Relaxed structures from a DFT study of these cases:
- the etch step (*Si)2SiF2 + H2O2(g) → (*Si)SiF2(OH) + *Si(OH) (H2O2 breaking the Si-Si back bond; once the site has reacted with 1 HF) on Si(111), with one H on each top Si atom
- the etch step H2O2(g) → H2O (near the surface, with no covalent bond to it) + O (on its neighbour Si and the site's own Si), with the surface's Si-Si (the named bond) parted (the first reaction of H2O2 near the Si-Si back bond of (*Si)2SiF2; once the site has reacted with 1 HF) on Si(111), with one H on each top Si atom

They can include metastable forms and reference structures, such as a clean host or a free molecule. Learned potentials proposed many of the starting structures, and made any amorphous part.

A slab (F2H20O2Si54), relaxed in r2SCAN+rVV10 with the first 27 atoms held:
78
Lattice="11.531 0 0 -5.7655 9.9861 0 0 0 25" pbc="T T F"
H 1.922 1.11 6
H 5.765 1.11 6
H 9.609 1.11 6
H 0 4.438 6
H 3.844 4.438 6
H 7.687 4.438 6
H -1.922 7.767 6
H 1.922 7.767 6
H 5.766 7.767 6
Si 1.922 1.11 7.496
Si 5.765 1.11 7.496
Si 9.609 1.11 7.496
Si 0 4.438 7.496
Si 3.844 4.438 7.496
Si 7.687 4.438 7.496
Si -1.922 7.767 7.496
Si 1.922 7.767 7.496
Si 5.766 7.767 7.496
Si 0 0 8.28
Si 3.844 0 8.28
Si 7.687 0 8.28
Si -1.922 3.329 8.28
Si 1.922 3.329 8.28
Si 5.766 3.329 8.28
Si -3.844 6.657 8.28
Si 0 6.657 8.28
Si 3.844 6.657 8.28
Si 3.846 0.033 10.649
Si 11.52 -0.001 10.629
Si 1.92 3.321 10.648
Si 5.76 3.33 10.633
Si 9.605 3.321 10.625
Si 0.025 6.645 10.643
Si -3.795 6.69 10.586
Si 3.845 6.654 10.63
Si 1.912 9.979 10.628
Si 5.825 5.581 11.302
Si -0.009 2.214 11.428
Si 7.681 2.213 11.404
Si -1.917 5.543 11.39
Si -3.845 8.888 11.4
Si -0.01 8.87 11.419
Si 3.834 8.87 11.417
Si 3.838 2.251 11.507
Si 1.947 5.525 11.476
Si 5.84 5.583 13.611
Si 7.656 2.187 13.749
H 4.552 4.824 13.744
Si -1.999 5.536 13.727
Si -3.9 8.817 13.741
Si -0.031 2.201 13.78
Si -0.039 8.849 13.768
Si 3.799 8.854 13.769
Si 3.788 2.139 13.901
Si 1.84 5.531 13.852
Si 9.577 1.088 14.528
Si -0.123 4.432 14.529
Si 7.637 4.402 14.502
Si -1.971 7.74 14.522
Si 5.709 7.724 14.515
Si 1.843 1.005 14.56
Si 5.766 1.065 14.565
Si 1.879 7.761 14.565
Si 3.273 4.113 15.082
H 1.785 0.927 16.046
H 5.905 1.015 16.048
H 9.572 1.094 16.023
H -0.22 4.461 16.017
H 7.608 4.455 15.994
H -1.976 7.727 16.016
H 5.746 7.667 16.005
F 4.379 4.738 16.071
H 1.885 7.807 16.058
F 2.23 3.626 16.239
O 4.073 1.753 17.401
H 4.8 2.275 17.77
H 2.492 2.652 17.851
O 3.025 2.027 18.367

A slab (F2H20O2Si54), relaxed in r2SCAN+rVV10 with the first 27 atoms held:
78
Lattice="11.531 0 0 -5.7655 9.9861 0 0 0 25" pbc="T T F"
H 1.922 1.11 6
H 5.765 1.11 6
H 9.609 1.11 6
H 0 4.438 6
H 3.844 4.438 6
H 7.687 4.438 6
H -1.922 7.767 6
H 1.922 7.767 6
H 5.766 7.767 6
Si 1.922 1.11 7.496
Si 5.765 1.11 7.496
Si 9.609 1.11 7.496
Si 0 4.438 7.496
Si 3.844 4.438 7.496
Si 7.687 4.438 7.496
Si -1.922 7.767 7.496
Si 1.922 7.767 7.496
Si 5.766 7.767 7.496
Si 0 0 8.28
Si 3.844 0 8.28
Si 7.687 0 8.28
Si -1.922 3.329 8.28
Si 1.922 3.329 8.28
Si 5.766 3.329 8.28
Si -3.844 6.657 8.28
Si 0 6.657 8.28
Si 3.844 6.657 8.28
Si 3.848 0.035 10.648
Si 1.918 3.319 10.647
Si 5.764 3.332 10.632
Si 9.602 3.316 10.63
Si 0.025 6.641 10.639
Si -3.789 6.692 10.585
Si 3.845 6.654 10.63
Si 1.912 9.979 10.63
Si 5.754 9.985 10.629
Si 5.831 5.585 11.294
Si -0.01 2.211 11.434
Si 7.676 2.21 11.421
Si -1.915 5.539 11.392
Si -3.842 8.891 11.398
Si -0.011 8.865 11.41
Si 3.833 8.87 11.419
Si 3.842 2.256 11.501
Si 1.945 5.522 11.471
Si 5.838 5.593 13.6
H 4.542 4.847 13.715
Si -2.003 5.529 13.729
Si -3.894 8.829 13.738
Si -0.034 2.197 13.788
Si 7.643 2.181 13.776
Si 1.823 5.525 13.844
Si -0.042 8.84 13.754
Si 3.795 8.851 13.772
Si 3.799 2.164 13.892
Si 9.573 1.083 14.538
Si -0.128 4.426 14.539
Si 7.626 4.407 14.504
Si -1.972 7.735 14.515
Si 5.716 7.733 14.509
Si 1.857 1.02 14.556
Si 5.744 1.046 14.571
Si 1.873 7.753 14.56
Si 3.268 4.138 15.083
H 1.823 0.937 16.043
H 9.566 1.087 16.034
H -0.196 4.452 16.028
H 7.61 4.502 15.995
F 4.329 4.924 16.021
H -1.972 7.729 16.009
H 5.757 7.669 15.999
H 5.804 0.947 16.057
H 1.874 7.797 16.053
F 2.328 3.574 16.266
H 6.764 2.786 17.217
O 5.836 2.86 17.481
H 5.318 4.646 17.676
O 5.885 4.098 18.238

A slab (F2H20O2Si54), relaxed in r2SCAN+rVV10 with the first 27 atoms held:
78
Lattice="11.531 0 0 -5.7655 9.9861 0 0 0 25" pbc="T T F"
H 1.922 1.11 6
H 5.765 1.11 6
H 9.609 1.11 6
H 0 4.438 6
H 3.844 4.438 6
H 7.687 4.438 6
H -1.922 7.767 6
H 1.922 7.767 6
H 5.766 7.767 6
Si 1.922 1.11 7.496
Si 5.765 1.11 7.496
Si 9.609 1.11 7.496
Si 0 4.438 7.496
Si 3.844 4.438 7.496
Si 7.687 4.438 7.496
Si -1.922 7.767 7.496
Si 1.922 7.767 7.496
Si 5.766 7.767 7.496
Si 0 0 8.28
Si 3.844 0 8.28
Si 7.687 0 8.28
Si -1.922 3.329 8.28
Si 1.922 3.329 8.28
Si 5.766 3.329 8.28
Si -3.844 6.657 8.28
Si 0 6.657 8.28
Si 3.844 6.657 8.28
Si 3.851 0.031 10.648
Si 1.916 3.327 10.646
Si 5.764 3.334 10.631
Si 9.601 3.322 10.629
Si -3.787 6.688 10.585
Si 3.844 6.651 10.631
Si 1.907 9.979 10.631
Si 5.755 9.983 10.619
Si 0.027 6.647 10.651
Si 5.83 5.585 11.297
Si -0.01 2.208 11.413
Si 7.676 2.211 11.417
Si -1.912 5.542 11.408
Si -3.844 8.889 11.387
Si -0.01 8.869 11.44
Si 3.834 8.871 11.402
Si 3.838 2.255 11.486
Si 1.946 5.526 11.493
Si 5.836 5.588 13.605
H 4.541 4.84 13.716
Si -3.899 8.817 13.72
Si 3.799 8.854 13.746
Si -0.036 2.187 13.758
Si 7.644 2.186 13.768
Si -2.002 5.536 13.753
Si -0.046 8.849 13.799
Si 3.784 2.154 13.868
Si 1.838 5.53 13.88
Si 1.847 1.007 14.533
Si 9.573 1.081 14.521
Si -0.122 4.406 14.523
Si 7.625 4.404 14.512
Si -1.987 7.745 14.54
Si 5.709 7.732 14.5
Si 5.739 1.073 14.577
Si 1.89 7.77 14.571
Si 3.282 4.111 15.091
H 1.812 0.933 16.022
H 9.583 1.077 16.016
H -0.206 4.303 16.01
H 7.592 4.464 16.004
F 4.408 4.764 16.038
H 5.744 7.681 15.991
H -2.065 7.766 16.026
H 5.791 1.069 16.07
H 1.991 7.87 16.056
F 2.314 3.566 16.267
O 0.077 6.744 17.1
H -1.071 5.266 17.326
H 0.854 6.531 17.637
O -0.97 6.078 17.849

A slab (F2H20O2Si54), relaxed in r2SCAN+rVV10 with the first 27 atoms held:
78
Lattice="11.531 0 0 -5.7655 9.9861 0 0 0 25" pbc="T T F"
H 1.922 1.11 6
H 5.765 1.11 6
H 9.609 1.11 6
H 0 4.438 6
H 3.844 4.438 6
H 7.687 4.438 6
H -1.922 7.767 6
H 1.922 7.767 6
H 5.766 7.767 6
Si 1.922 1.11 7.496
Si 5.765 1.11 7.496
Si 9.609 1.11 7.496
Si 0 4.438 7.496
Si 3.844 4.438 7.496
Si 7.687 4.438 7.496
Si -1.922 7.767 7.496
Si 1.922 7.767 7.496
Si 5.766 7.767 7.496
Si 0 0 8.28
Si 3.844 0 8.28
Si 7.687 0 8.28
Si -1.922 3.329 8.28
Si 1.922 3.329 8.28
Si 5.766 3.329 8.28
Si -3.844 6.657 8.28
Si 0 6.657 8.28
Si 3.844 6.657 8.28
Si 3.848 0.036 10.647
Si 11.519 0 10.629
Si 1.918 3.319 10.647
Si 5.768 3.332 10.633
Si 9.599 3.316 10.631
Si 0.023 6.641 10.637
Si -3.79 6.692 10.585
Si 3.846 6.654 10.63
Si 1.912 9.982 10.63
Si 5.83 5.584 11.296
Si -0.011 2.212 11.433
Si 7.676 2.21 11.435
Si -1.916 5.539 11.392
Si -3.842 8.892 11.396
Si -0.01 8.865 11.404
Si 3.833 8.87 11.417
Si 3.844 2.258 11.499
Si 1.944 5.524 11.468
Si 5.846 5.594 13.603
H 4.54 4.86 13.721
Si -2.011 5.527 13.728
Si -3.892 8.833 13.736
Si -0.044 8.842 13.745
Si -0.037 2.199 13.788
Si 7.645 2.187 13.796
Si 1.815 5.528 13.839
Si 3.796 8.854 13.769
Si 3.803 2.17 13.891
Si 1.859 1.026 14.55
Si 9.574 1.082 14.546
Si -0.133 4.428 14.537
Si 7.625 4.411 14.528
Si -1.971 7.736 14.509
Si 5.717 7.737 14.506
Si 5.743 1.044 14.57
Si 1.871 7.757 14.554
Si 3.273 4.154 15.072
H 1.826 0.94 16.038
H 9.584 1.074 16.04
H -0.193 4.454 16.026
H 7.62 4.521 16.013
F 4.305 4.973 16.019
H -1.967 7.736 16.004
H 5.76 7.676 15.997
H 1.867 7.803 16.047
H 5.788 0.904 16.053
F 2.353 3.572 16.269
O 5.923 2.943 17.295
H 5.338 4.692 17.621
H 5.407 2.347 17.855
O 5.951 4.134 18.124

A slab (F2H20O2Si54), relaxed in r2SCAN+rVV10 with the first 27 atoms held:
78
Lattice="11.531 0 0 -5.7655 9.9861 0 0 0 25" pbc="T T F"
H 1.922 1.11 6
H 5.765 1.11 6
H 9.609 1.11 6
H 0 4.438 6
H 3.844 4.438 6
H 7.687 4.438 6
H -1.922 7.767 6
H 1.922 7.767 6
H 5.766 7.767 6
Si 1.922 1.11 7.496
Si 5.765 1.11 7.496
Si 9.609 1.11 7.496
Si 0 4.438 7.496
Si 3.844 4.438 7.496
Si 7.687 4.438 7.496
Si -1.922 7.767 7.496
Si 1.922 7.767 7.496
Si 5.766 7.767 7.496
Si 0 0 8.28
Si 3.844 0 8.28
Si 7.687 0 8.28
Si -1.922 3.329 8.28
Si 1.922 3.329 8.28
Si 5.766 3.329 8.28
Si -3.844 6.657 8.28
Si 0 6.657 8.28
Si 3.844 6.657 8.28
Si 3.854 0.033 10.636
Si 11.518 0.005 10.622
Si 5.766 3.345 10.634
Si 9.599 3.319 10.628
Si 3.836 6.645 10.639
Si -3.793 6.692 10.581
Si 1.915 9.977 10.623
Si 1.921 3.324 10.655
Si 0.046 6.61 10.656
Si 5.827 5.599 11.309
Si -0.011 2.216 11.428
Si 7.671 2.209 11.408
Si -1.924 5.541 11.394
Si -0.009 8.847 11.371
Si -3.839 8.899 11.373
Si 3.837 8.87 11.405
Si 3.848 2.255 11.494
Si 1.968 5.498 11.565
Si 5.773 5.695 13.615
Si -2.079 5.53 13.728
Si -0.028 8.763 13.695
Si -3.867 8.894 13.703
Si 3.791 8.879 13.749
Si -0.064 2.235 13.781
Si 7.616 2.189 13.757
H 4.392 5.205 13.796
Si 3.832 2.004 13.878
Si 1.817 5.504 13.99
Si 5.783 0.928 14.514
Si 9.551 1.107 14.526
Si 7.531 4.42 14.501
Si -1.986 7.743 14.495
Si 1.879 7.771 14.545
Si 5.754 7.837 14.492
Si 1.82 1.062 14.564
Si -0.201 4.45 14.558
O 4.011 3.352 14.915
H 4.922 3.623 15.103
H 1.798 0.883 16.041
H 5.799 0.921 16.01
H 9.55 1.096 16.021
H -0.32 4.399 16.043
H 7.535 4.46 15.994
Si 2.862 4.645 15.95
H -1.971 7.762 15.989
H 5.8 7.791 15.986
H 1.847 7.997 16.016
O 4.362 5.078 16.498
F 2.212 3.308 16.554
F 2.003 5.665 16.897
H 4.33 5.766 17.168

A slab (F2H20O2Si54), relaxed in r2SCAN+rVV10 with the first 27 atoms held:
78
Lattice="11.531 0 0 -5.7655 9.9861 0 0 0 25" pbc="T T F"
H 1.922 1.11 6
H 5.765 1.11 6
H 9.609 1.11 6
H 0 4.438 6
H 3.844 4.438 6
H 7.687 4.438 6
H -1.922 7.767 6
H 1.922 7.767 6
H 5.766 7.767 6
Si 1.922 1.11 7.496
Si 5.765 1.11 7.496
Si 9.609 1.11 7.496
Si 0 4.438 7.496
Si 3.844 4.438 7.496
Si 7.687 4.438 7.496
Si -1.922 7.767 7.496
Si 1.922 7.767 7.496
Si 5.766 7.767 7.496
Si 0 0 8.28
Si 3.844 0 8.28
Si 7.687 0 8.28
Si -1.922 3.329 8.28
Si 1.922 3.329 8.28
Si 5.766 3.329 8.28
Si -3.844 6.657 8.28
Si 0 6.657 8.28
Si 3.844 6.657 8.28
Si 3.854 0.031 10.634
Si 11.518 0.006 10.621
Si 5.76 3.341 10.637
Si 9.599 3.32 10.629
Si 3.835 6.649 10.639
Si -3.792 6.691 10.579
Si 1.915 9.978 10.624
Si 1.923 3.324 10.656
Si 0.047 6.612 10.657
Si 5.826 5.598 11.3
Si -0.009 2.218 11.428
Si 7.67 2.211 11.41
Si -1.922 5.542 11.395
Si -0.007 8.849 11.373
Si -3.839 8.898 11.368
Si 3.838 8.873 11.409
Si 3.841 2.247 11.502
Si 1.969 5.499 11.565
Si 5.79 5.726 13.603
Si -2.08 5.538 13.732
Si -0.023 8.77 13.698
Si -3.861 8.907 13.695
Si -0.063 2.236 13.781
Si 7.611 2.194 13.758
H 4.401 5.251 13.797
Si 3.795 8.884 13.754
Si 3.827 2.002 13.893
Si 1.822 5.513 13.989
Si 5.781 0.932 14.525
Si 9.549 1.114 14.527
Si 7.528 4.426 14.502
Si -0.197 4.454 14.549
Si -1.985 7.753 14.494
Si 5.765 7.857 14.502
Si 1.815 1.066 14.58
Si 1.883 7.777 14.552
O 4.022 3.371 14.896
H 4.913 3.752 14.888
Si 2.869 4.647 15.947
H 1.76 0.827 16.046
H 5.807 0.92 16.02
H 9.551 1.107 16.022
H -0.322 4.4 16.036
H 7.521 4.473 15.996
H -1.975 7.774 15.988
H 5.815 7.792 15.992
H 1.848 7.999 16.023
F 4.307 5.214 16.399
O 2.357 3.248 16.646
F 1.989 5.66 16.885
H 1.676 3.408 17.305
